Relaxed structures from a DFT study of gaseous ZnHEt; name: ethylhydridozinc

They can include metastable forms and fragments. An ion may have rearranged or come apart. Learned potentials proposed many of the starting structures.

The cation of ZnHEt (2 C, 6 H and 1 Zn atoms, charge +1, doublet), relaxed in ωB97X-D3(BJ):
9
pbc="F F F"
Zn -0.418 -0.091 -1.824
H -0.869 -0.682 -3.156
C 0.106 -0.421 1.03
C 0.214 0.711 0.083
H -0.915 -0.777 1.18
H 0.788 -1.246 0.813
H 0.429 -0.019 2.012
H 1.205 1.023 -0.257
H -0.539 1.503 0.119
